Relaxed surfaces of WMo2B2 (P4/mbm)

Miller indices refer to the conventional cell with roughly a = 6.0 Å, c = 3.2 Å. A slab's termination, or an adsorbate's site, needn't be the most stable one. Unless it was free, the lattice is the bulk crystal's, which may come from another functional.

A (201) slab (16 B, 16 Mo and 8 W atoms), relaxed in RPBE:
40
Lattice="6.0707 0 0 0 8.7765 0 0 0 22.3225" pbc="T T F"
B 5.342 0.572 7.497
B 3.764 4.96 7.497
Mo 4.214 2.645 7.725
Mo 4.892 7.033 7.725
W 3.046 0.211 7.884
W 6.06 4.599 7.884
B 2.338 4.064 8.049
B 0.697 8.452 8.049
Mo 0.974 2.022 8.261
Mo 2.062 6.41 8.261
B 5.396 2.937 9.62
B 3.71 7.325 9.62
Mo 4.962 0.567 9.815
Mo 4.144 4.956 9.815
W 3.028 2.483 10.007
W 0.008 6.871 10.007
Mo 1.044 4.337 10.372
Mo 1.992 8.726 10.372
B 0.669 1.977 10.539
B 2.366 6.365 10.539
B 3.705 0.88 11.783
B 5.401 5.268 11.783
Mo 5.027 2.907 11.951
Mo 4.079 7.295 11.951
W 6.063 0.373 12.316
W 3.043 4.761 12.316
Mo 1.927 2.289 12.507
Mo 1.109 6.677 12.507
B 0.675 4.308 12.703
B 2.36 8.696 12.703
Mo 4.009 0.834 14.061
Mo 5.097 5.222 14.061
B 3.733 3.18 14.274
B 5.373 7.568 14.274
W 0.011 2.645 14.439
W 3.024 7.033 14.439
Mo 1.179 0.212 14.597
Mo 1.857 4.6 14.597
B 2.307 2.284 14.826
B 0.729 6.673 14.826

A (201) slab with C added as an adsorbate (16 B, 1 C, 16 Mo and 8 W atoms), relaxed in RPBE with the first 20 atoms held:
41
Lattice="6.0707 0 0 0 8.7765 0 0 0 22.3225" pbc="T T F"
B 5.342 0.572 6.247
B 3.764 4.96 6.247
Mo 4.214 2.645 6.475
Mo 4.892 7.033 6.475
W 3.046 0.211 6.634
W 6.06 4.599 6.634
B 2.338 4.064 6.799
B 0.697 8.452 6.799
Mo 0.974 2.022 7.011
Mo 2.062 6.41 7.011
B 5.396 2.937 8.37
B 3.71 7.325 8.37
Mo 4.962 0.567 8.565
Mo 4.144 4.956 8.565
W 3.028 2.483 8.757
W 0.008 6.871 8.757
Mo 1.044 4.337 9.122
Mo 1.992 8.726 9.122
B 0.669 1.977 9.289
B 2.366 6.365 9.289
B 3.704 0.868 10.511
B 5.416 5.267 10.535
Mo 4.997 2.908 10.678
Mo 4.08 7.285 10.694
W 0.006 0.377 11.07
W 3.046 4.772 11.069
Mo 1.929 2.29 11.272
Mo 1.12 6.687 11.268
B 0.689 4.3 11.464
B 2.368 8.696 11.46
Mo 4.064 0.8 12.743
Mo 5.146 5.242 12.809
B 3.759 3.204 12.851
B 5.415 7.581 13.005
W 6.061 2.674 13.212
W 3.056 7.038 13.2
Mo 1.232 0.231 13.42
Mo 1.897 4.607 13.383
B 0.77 6.69 13.58
B 2.532 2.297 13.701
C 1.324 2.253 14.588

A (201) slab with C added as an adsorbate (16 B, 1 C, 16 Mo and 8 W atoms), relaxed in RPBE with the first 20 atoms held:
41
Lattice="6.0707 0 0 0 8.7765 0 0 0 22.3225" pbc="T T F"
B 5.342 0.572 6.247
B 3.764 4.96 6.247
Mo 4.214 2.645 6.475
Mo 4.892 7.033 6.475
W 3.046 0.211 6.634
W 6.06 4.599 6.634
B 2.338 4.064 6.799
B 0.697 8.452 6.799
Mo 0.974 2.022 7.011
Mo 2.062 6.41 7.011
B 5.396 2.937 8.37
B 3.71 7.325 8.37
Mo 4.962 0.567 8.565
Mo 4.144 4.956 8.565
W 3.028 2.483 8.757
W 0.008 6.871 8.757
Mo 1.044 4.337 9.122
Mo 1.992 8.726 9.122
B 0.669 1.977 9.289
B 2.366 6.365 9.289
B 3.702 0.86 10.524
B 5.412 5.272 10.516
Mo 5.056 2.911 10.706
Mo 4.093 7.298 10.665
W 0.002 0.396 11.083
W 3.039 4.791 11.066
Mo 1.962 2.29 11.288
Mo 1.109 6.695 11.251
B 2.343 8.693 11.445
B 0.693 4.293 11.464
B 3.721 3.276 12.658
Mo 3.988 0.745 12.801
Mo 5.155 5.295 12.771
B 5.376 7.574 13.013
W 3.033 7.019 13.164
Mo 1.169 0.215 13.343
W 5.959 2.661 13.353
Mo 1.788 4.626 13.377
B 0.747 6.712 13.587
B 2.46 2.307 13.736
C 4.011 2.545 14.094

A (201) slab with O added as an adsorbate (16 B, 16 Mo, 1 O and 8 W atoms), relaxed in RPBE with the first 20 atoms held:
41
Lattice="6.0707 0 0 0 8.7765 0 0 0 22.3225" pbc="T T F"
B 5.342 0.572 6.247
B 3.764 4.96 6.247
Mo 4.214 2.645 6.475
Mo 4.892 7.033 6.475
W 3.046 0.211 6.634
W 6.06 4.599 6.634
B 2.338 4.064 6.799
B 0.697 8.452 6.799
Mo 0.974 2.022 7.011
Mo 2.062 6.41 7.011
B 5.396 2.937 8.37
B 3.71 7.325 8.37
Mo 4.962 0.567 8.565
Mo 4.144 4.956 8.565
W 3.028 2.483 8.757
W 0.008 6.871 8.757
Mo 1.044 4.337 9.122
Mo 1.992 8.726 9.122
B 0.669 1.977 9.289
B 2.366 6.365 9.289
B 3.7 0.873 10.523
B 5.39 5.263 10.537
Mo 5.029 2.903 10.7
Mo 4.077 7.281 10.721
W 6.061 0.37 11.055
W 3.043 4.762 11.064
Mo 1.917 2.302 11.257
Mo 1.084 6.657 11.266
B 0.686 4.303 11.43
B 2.353 8.698 11.444
Mo 4 0.815 12.786
B 3.738 3.112 12.915
Mo 5.122 5.177 12.865
B 5.425 7.583 12.902
W 0.033 2.653 13.193
W 3.041 7.041 13.234
Mo 1.188 0.223 13.342
Mo 1.892 4.605 13.371
B 2.328 2.285 13.576
B 0.738 6.695 13.554
O 3.59 5.561 14.384

A (201) slab with O added as an adsorbate (16 B, 16 Mo, 1 O and 8 W atoms), relaxed in RPBE with the first 20 atoms held:
41
Lattice="6.0707 0 0 0 8.7765 0 0 0 22.3225" pbc="T T F"
B 5.342 0.572 6.247
B 3.764 4.96 6.247
Mo 4.214 2.645 6.475
Mo 4.892 7.033 6.475
W 3.046 0.211 6.634
W 6.06 4.599 6.634
B 2.338 4.064 6.799
B 0.697 8.452 6.799
Mo 0.974 2.022 7.011
Mo 2.062 6.41 7.011
B 5.396 2.937 8.37
B 3.71 7.325 8.37
Mo 4.962 0.567 8.565
Mo 4.144 4.956 8.565
W 3.028 2.483 8.757
W 0.008 6.871 8.757
Mo 1.044 4.337 9.122
Mo 1.992 8.726 9.122
B 0.669 1.977 9.289
B 2.366 6.365 9.289
B 3.701 0.879 10.521
B 5.411 5.253 10.537
Mo 5.017 2.898 10.706
Mo 4.094 7.286 10.702
W 6.062 0.397 11.072
W 3.046 4.775 11.066
Mo 1.941 2.277 11.249
Mo 1.105 6.676 11.249
B 0.671 4.287 11.447
B 2.369 8.692 11.444
Mo 4.014 0.822 12.775
B 3.692 3.178 12.845
Mo 5.135 5.222 12.805
B 5.377 7.557 13.011
W 3.038 7.023 13.17
Mo 1.189 0.21 13.335
Mo 1.853 4.579 13.329
B 2.296 2.286 13.517
B 0.753 6.681 13.554
W 6.006 2.666 13.73
O 5.697 2.577 15.421

A (211) slab (40 B, 40 Mo and 20 W atoms), relaxed in RPBE:
100
Lattice="8.7765 0 0 -4.1991 12.9087 0 0 0 25.049" pbc="T T F"
W -4.193 12.905 7.546
Mo -0.326 5.601 8.237
B 6.158 5.935 8.155
Mo 2.03 12.102 8.233
B -0.319 12.338 8.158
B 2.686 2.82 8.304
B 4.964 9.244 8.301
B 7.067 1.325 8.354
W 6.69 3.648 8.397
W 0.184 10.06 8.405
B 4.055 10.765 8.368
Mo 4.143 4.597 8.538
Mo -2.386 11.063 8.521
Mo 0.328 2.412 8.599
B 1.791 4.311 8.613
Mo 2.634 8.915 8.644
B 0.569 7.694 8.74
Mo 4.761 1.662 8.793
Mo -1.743 8.152 8.832
W 2.303 0.729 9.248
W 4.589 7.189 9.304
Mo 2.095 6.318 9.985
B -0.297 6.757 10.133
Mo 4.323 12.79 10.085
B 6.164 0.274 10.165
B 5.041 3.52 10.261
B -1.458 9.975 10.272
W 0.188 4.382 10.426
W 2.471 10.785 10.416
Mo 6.409 5.423 10.48
Mo -0.073 11.837 10.475
Mo 2.65 3.226 10.611
Mo 4.944 9.676 10.615
B 4.079 5.152 10.703
B -2.423 11.611 10.696
B 0.654 1.952 10.804
Mo 7.089 2.402 10.814
B 2.946 8.397 10.818
Mo 0.59 8.824 10.853
W 4.577 1.483 11.444
W -1.919 7.945 11.477
Mo 2.077 0.616 12.107
Mo 4.364 7.074 12.137
B 2.015 7.452 12.137
B -0.278 1.019 12.168
B 7.348 4.268 12.288
B 0.868 10.711 12.29
W 2.478 5.088 12.524
Mo -0.029 6.195 12.458
W 4.767 11.543 12.524
Mo 2.237 12.652 12.459
Mo 4.985 3.982 12.591
Mo -1.48 10.433 12.59
B 6.384 5.909 12.761
B -0.112 12.375 12.759
B 2.94 2.725 12.912
Mo 0.592 3.103 12.912
B 5.234 9.157 12.88
Mo 2.879 9.561 12.942
W 6.874 2.232 13.572
W 0.378 8.694 13.605
Mo 4.366 1.353 14.196
B 2.009 1.78 14.231
Mo -2.133 7.775 14.235
B 4.302 8.225 14.245
B 0.877 5.025 14.346
Mo 0.012 0.501 14.434
Mo 2.305 6.951 14.438
B 3.179 11.475 14.353
Mo -1.453 4.754 14.569
W 4.768 5.795 14.623
Mo 0.829 11.249 14.574
W -1.714 12.301 14.633
B 6.414 0.202 14.777
B -0.085 6.657 14.788
B 5.252 3.42 14.916
B -1.208 9.903 14.884
Mo 5.211 10.296 14.964
Mo 2.861 3.859 15.064
W 0.367 2.988 15.745
W 2.652 9.448 15.801
Mo 6.699 2.025 16.217
B 4.387 2.483 16.308
Mo 0.194 8.514 16.256
Mo 2.321 1.261 16.405
B 3.164 5.866 16.436
Mo 4.628 7.765 16.45
Mo 0.812 5.58 16.511
Mo 3.143 12.023 16.528
W 4.772 0.117 16.644
B -0.008 0.933 16.748
W -1.735 6.529 16.652
B 2.269 7.357 16.745
B -2.111 8.852 16.695
B -3.298 12.321 16.681
Mo 5.281 4.575 16.812
Mo -1.273 10.983 16.816
B -1.202 4.242 16.894
B 1.076 10.747 16.891
W 4.95 10.181 17.503

A (211) slab with C added as an adsorbate (40 B, 1 C, 40 Mo and 20 W atoms), relaxed in RPBE with the first 53 atoms held:
101
Lattice="8.7765 0 0 -4.1991 12.9087 0 0 0 25.049" pbc="T T F"
W -4.193 12.905 6.296
B 6.158 5.935 6.905
B -0.319 12.338 6.908
Mo -0.326 5.601 6.987
Mo 2.03 12.102 6.983
B 7.067 1.325 7.104
B 2.686 2.82 7.054
W 6.69 3.648 7.147
B 4.964 9.244 7.051
B 4.055 10.765 7.118
W 0.184 10.06 7.155
Mo 0.328 2.412 7.349
Mo 4.143 4.597 7.288
Mo -2.386 11.063 7.271
B 1.791 4.311 7.363
Mo 2.634 8.915 7.394
Mo 4.761 1.662 7.543
B 0.569 7.694 7.49
Mo -1.743 8.152 7.582
W 2.303 0.729 7.998
W 4.589 7.189 8.054
Mo 2.095 6.318 8.735
Mo 4.323 12.79 8.835
B 6.164 0.274 8.915
B -0.297 6.757 8.883
B 5.041 3.52 9.011
B -1.458 9.975 9.022
W 0.188 4.382 9.176
Mo 6.409 5.423 9.23
W 2.471 10.785 9.166
Mo -0.073 11.837 9.225
Mo 2.65 3.226 9.361
Mo 4.944 9.676 9.365
B -2.423 11.611 9.446
B 4.079 5.152 9.453
B 0.654 1.952 9.554
Mo 7.089 2.402 9.564
B 2.946 8.397 9.568
Mo 0.59 8.824 9.603
W 4.577 1.483 10.194
W -1.919 7.945 10.227
Mo 2.077 0.616 10.857
B -0.278 1.019 10.918
Mo 4.364 7.074 10.887
B 2.015 7.452 10.887
B 7.348 4.268 11.038
B 0.868 10.711 11.04
Mo -0.029 6.195 11.208
Mo 2.237 12.652 11.209
Mo 4.985 3.982 11.341
W 2.478 5.088 11.274
Mo -1.48 10.433 11.34
W 4.767 11.543 11.274
B 6.385 5.918 11.51
B -0.108 12.355 11.519
B 5.231 9.16 11.637
B 2.94 2.724 11.655
Mo 0.593 3.109 11.653
Mo 2.878 9.558 11.685
W 6.873 2.238 12.313
W 0.386 8.698 12.366
Mo 4.361 1.358 12.942
B 2.011 1.777 12.975
Mo -2.134 7.786 12.976
B 4.305 8.219 12.997
B 0.874 5.022 13.086
B 3.189 11.495 13.123
Mo 0.014 0.511 13.174
Mo 2.303 6.945 13.178
Mo -1.448 4.763 13.311
W 4.772 5.794 13.357
Mo 0.85 11.238 13.383
W -1.71 12.291 13.392
B 6.397 0.238 13.486
B -0.085 6.66 13.534
B 5.246 3.428 13.65
B -1.187 9.924 13.655
Mo 5.203 10.299 13.723
Mo 2.86 3.857 13.812
W 0.365 2.993 14.482
W 2.672 9.391 14.565
Mo 6.702 2.075 14.948
B 4.386 2.49 15.05
Mo 0.148 8.458 15.013
Mo 2.319 1.263 15.15
Mo 0.813 5.558 15.25
B 3.167 5.839 15.174
Mo 4.654 7.717 15.202
Mo 3.11 12.193 15.294
W 4.731 0.134 15.369
W -1.729 6.536 15.408
B 0.025 0.954 15.495
Mo 5.281 4.576 15.55
B 2.266 7.316 15.475
B -3.305 12.274 15.471
B -1.203 4.242 15.643
Mo -1.234 10.966 15.616
B -2.116 8.837 15.682
B 1.237 10.774 15.876
W 4.746 10.152 16.27
C 2.707 10.476 16.417

A (211) slab with C added as an adsorbate (40 B, 1 C, 40 Mo and 20 W atoms), relaxed in RPBE with the first 53 atoms held:
101
Lattice="8.7765 0 0 -4.1991 12.9087 0 0 0 25.049" pbc="T T F"
W -4.193 12.905 6.296
B 6.158 5.935 6.905
B -0.319 12.338 6.908
Mo -0.326 5.601 6.987
Mo 2.03 12.102 6.983
B 7.067 1.325 7.104
B 2.686 2.82 7.054
W 6.69 3.648 7.147
B 4.964 9.244 7.051
B 4.055 10.765 7.118
W 0.184 10.06 7.155
Mo 0.328 2.412 7.349
Mo 4.143 4.597 7.288
Mo -2.386 11.063 7.271
B 1.791 4.311 7.363
Mo 2.634 8.915 7.394
Mo 4.761 1.662 7.543
B 0.569 7.694 7.49
Mo -1.743 8.152 7.582
W 2.303 0.729 7.998
W 4.589 7.189 8.054
Mo 2.095 6.318 8.735
Mo 4.323 12.79 8.835
B 6.164 0.274 8.915
B -0.297 6.757 8.883
B 5.041 3.52 9.011
B -1.458 9.975 9.022
W 0.188 4.382 9.176
Mo 6.409 5.423 9.23
W 2.471 10.785 9.166
Mo -0.073 11.837 9.225
Mo 2.65 3.226 9.361
Mo 4.944 9.676 9.365
B -2.423 11.611 9.446
B 4.079 5.152 9.453
B 0.654 1.952 9.554
Mo 7.089 2.402 9.564
B 2.946 8.397 9.568
Mo 0.59 8.824 9.603
W 4.577 1.483 10.194
W -1.919 7.945 10.227
Mo 2.077 0.616 10.857
B -0.278 1.019 10.918
Mo 4.364 7.074 10.887
B 2.015 7.452 10.887
B 7.348 4.268 11.038
B 0.868 10.711 11.04
Mo -0.029 6.195 11.208
Mo 2.237 12.652 11.209
Mo 4.985 3.982 11.341
W 2.478 5.088 11.274
Mo -1.48 10.433 11.34
W 4.767 11.543 11.274
B 6.381 5.906 11.508
B -0.108 12.367 11.516
B 5.234 9.159 11.631
B 2.945 2.722 11.656
Mo 0.593 3.111 11.654
Mo 2.877 9.561 11.69
W 6.88 2.228 12.323
W 0.38 8.699 12.369
Mo 4.371 1.371 12.925
B 2.018 1.777 12.976
Mo -2.144 7.774 12.979
B 4.296 8.227 12.986
B 0.879 5.024 13.088
B 3.174 11.478 13.106
Mo 0.018 0.498 13.182
Mo 2.308 6.952 13.178
Mo -1.455 4.75 13.32
Mo 0.827 11.255 13.338
W 4.763 5.792 13.367
W -1.693 12.297 13.405
B 6.414 0.205 13.533
B -0.086 6.641 13.52
B 5.254 3.427 13.656
B -1.219 9.886 13.661
Mo 5.202 10.3 13.714
Mo 2.871 3.866 13.802
W 0.371 2.998 14.482
W 2.631 9.443 14.553
Mo 6.717 2.05 14.954
B 4.391 2.495 15.038
Mo 0.192 8.422 14.984
Mo 2.306 1.283 15.131
B 3.159 5.862 15.181
Mo 4.605 7.757 15.189
Mo 0.808 5.567 15.253
Mo 3.195 12.038 15.274
W 4.78 0.155 15.449
W -1.741 6.522 15.404
B -2.143 8.834 15.379
B -3.29 12.321 15.414
B 0.005 0.943 15.504
B 2.261 7.349 15.489
B -1.195 4.244 15.649
Mo 5.288 4.579 15.56
Mo -1.333 10.933 15.646
B 1.13 10.692 15.748
W 4.949 10.164 16.267
C 0.347 11.613 16.737

A (211) slab with O added as an adsorbate (40 B, 40 Mo, 1 O and 20 W atoms), relaxed in RPBE with the first 53 atoms held:
101
Lattice="8.7765 0 0 -4.1991 12.9087 0 0 0 25.049" pbc="T T F"
W -4.193 12.905 6.296
B 6.158 5.935 6.905
B -0.319 12.338 6.908
Mo -0.326 5.601 6.987
Mo 2.03 12.102 6.983
B 7.067 1.325 7.104
B 2.686 2.82 7.054
W 6.69 3.648 7.147
B 4.964 9.244 7.051
B 4.055 10.765 7.118
W 0.184 10.06 7.155
Mo 0.328 2.412 7.349
Mo 4.143 4.597 7.288
Mo -2.386 11.063 7.271
B 1.791 4.311 7.363
Mo 2.634 8.915 7.394
Mo 4.761 1.662 7.543
B 0.569 7.694 7.49
Mo -1.743 8.152 7.582
W 2.303 0.729 7.998
W 4.589 7.189 8.054
Mo 2.095 6.318 8.735
Mo 4.323 12.79 8.835
B 6.164 0.274 8.915
B -0.297 6.757 8.883
B 5.041 3.52 9.011
B -1.458 9.975 9.022
W 0.188 4.382 9.176
Mo 6.409 5.423 9.23
W 2.471 10.785 9.166
Mo -0.073 11.837 9.225
Mo 2.65 3.226 9.361
Mo 4.944 9.676 9.365
B -2.423 11.611 9.446
B 4.079 5.152 9.453
B 0.654 1.952 9.554
Mo 7.089 2.402 9.564
B 2.946 8.397 9.568
Mo 0.59 8.824 9.603
W 4.577 1.483 10.194
W -1.919 7.945 10.227
Mo 2.077 0.616 10.857
B -0.278 1.019 10.918
Mo 4.364 7.074 10.887
B 2.015 7.452 10.887
B 7.348 4.268 11.038
B 0.868 10.711 11.04
Mo -0.029 6.195 11.208
Mo 2.237 12.652 11.209
Mo 4.985 3.982 11.341
W 2.478 5.088 11.274
Mo -1.48 10.433 11.34
W 4.767 11.543 11.274
B 6.383 5.908 11.51
B -0.113 12.37 11.512
B 5.23 9.154 11.627
B 2.941 2.723 11.665
Mo 0.592 3.103 11.667
Mo 2.872 9.556 11.687
W 6.875 2.231 12.323
W 0.375 8.699 12.359
Mo 4.374 1.356 12.945
B 2.012 1.777 12.985
Mo -2.141 7.778 12.986
B 4.301 8.232 12.995
B 0.876 5.027 13.095
B 3.174 11.473 13.103
Mo 0.005 0.483 13.196
Mo 2.305 6.955 13.187
Mo -1.452 4.752 13.319
Mo 0.835 11.249 13.332
W 4.768 5.804 13.374
W -1.706 12.298 13.394
B 6.414 0.199 13.536
B -0.084 6.656 13.533
Mo 5.193 10.314 13.641
B 5.254 3.425 13.666
B -1.243 9.888 13.67
Mo 2.862 3.857 13.815
W 0.368 2.991 14.495
W 2.669 9.456 14.55
Mo 6.705 2.022 14.97
Mo 0.208 8.511 14.997
B 4.391 2.487 15.056
Mo 2.322 1.261 15.152
B 3.167 5.877 15.189
Mo 4.612 7.771 15.199
Mo 0.816 5.579 15.261
B -2.141 8.903 15.307
Mo 3.153 12.006 15.293
W 4.782 0.125 15.393
W -1.728 6.531 15.388
B -3.295 12.299 15.407
B 0.003 0.927 15.491
B 2.26 7.361 15.491
B -1.2 4.245 15.644
Mo 5.291 4.579 15.563
B 1.073 10.747 15.636
Mo -1.27 11.004 15.592
W 4.986 10.193 16.47
O 4.858 10.097 18.194

A (211) slab with O added as an adsorbate (40 B, 40 Mo, 1 O and 20 W atoms), relaxed in RPBE with the first 53 atoms held:
101
Lattice="8.7765 0 0 -4.1991 12.9087 0 0 0 25.049" pbc="T T F"
W -4.193 12.905 6.296
B 6.158 5.935 6.905
B -0.319 12.338 6.908
Mo -0.326 5.601 6.987
Mo 2.03 12.102 6.983
B 7.067 1.325 7.104
B 2.686 2.82 7.054
W 6.69 3.648 7.147
B 4.964 9.244 7.051
B 4.055 10.765 7.118
W 0.184 10.06 7.155
Mo 0.328 2.412 7.349
Mo 4.143 4.597 7.288
Mo -2.386 11.063 7.271
B 1.791 4.311 7.363
Mo 2.634 8.915 7.394
Mo 4.761 1.662 7.543
B 0.569 7.694 7.49
Mo -1.743 8.152 7.582
W 2.303 0.729 7.998
W 4.589 7.189 8.054
Mo 2.095 6.318 8.735
Mo 4.323 12.79 8.835
B 6.164 0.274 8.915
B -0.297 6.757 8.883
B 5.041 3.52 9.011
B -1.458 9.975 9.022
W 0.188 4.382 9.176
Mo 6.409 5.423 9.23
W 2.471 10.785 9.166
Mo -0.073 11.837 9.225
Mo 2.65 3.226 9.361
Mo 4.944 9.676 9.365
B -2.423 11.611 9.446
B 4.079 5.152 9.453
B 0.654 1.952 9.554
Mo 7.089 2.402 9.564
B 2.946 8.397 9.568
Mo 0.59 8.824 9.603
W 4.577 1.483 10.194
W -1.919 7.945 10.227
Mo 2.077 0.616 10.857
B -0.278 1.019 10.918
Mo 4.364 7.074 10.887
B 2.015 7.452 10.887
B 7.348 4.268 11.038
B 0.868 10.711 11.04
Mo -0.029 6.195 11.208
Mo 2.237 12.652 11.209
Mo 4.985 3.982 11.341
W 2.478 5.088 11.274
Mo -1.48 10.433 11.34
W 4.767 11.543 11.274
B 6.384 5.912 11.512
B -0.113 12.373 11.509
B 5.231 9.157 11.63
B 2.941 2.725 11.661
Mo 0.59 3.108 11.663
Mo 2.88 9.557 11.693
W 6.876 2.233 12.319
W 0.383 8.692 12.352
Mo 4.367 1.348 12.95
B 2.015 1.777 12.976
Mo -2.135 7.786 12.985
B 4.303 8.221 12.996
B 0.873 5.026 13.096
B 3.175 11.479 13.095
Mo 0.02 0.511 13.176
Mo 2.301 6.948 13.186
Mo -1.453 4.756 13.319
Mo 0.827 11.252 13.325
W 4.765 5.789 13.374
W -1.712 12.293 13.382
B 6.422 0.203 13.515
B -0.09 6.665 13.543
B -1.213 9.917 13.626
B 5.256 3.421 13.655
Mo 5.216 10.296 13.719
Mo 2.851 3.84 13.816
W 0.375 2.985 14.5
W 2.653 9.441 14.544
Mo 6.707 2.026 14.958
B 4.399 2.491 15.025
Mo 0.165 8.556 15.002
Mo 2.3 1.215 15.179
B 3.162 5.865 15.184
Mo 4.629 7.754 15.2
Mo 0.807 5.585 15.26
Mo 3.117 12.022 15.264
W 4.78 0.114 15.435
W -1.736 6.527 15.399
B -3.387 12.292 15.37
B -0.023 0.927 15.507
B 2.265 7.357 15.49
B -2.124 8.845 15.474
B -1.205 4.238 15.643
Mo 5.283 4.572 15.559
B 1.087 10.722 15.613
Mo -1.333 11.01 15.635
W 4.941 10.175 16.264
O -0.91 12.859 16.693
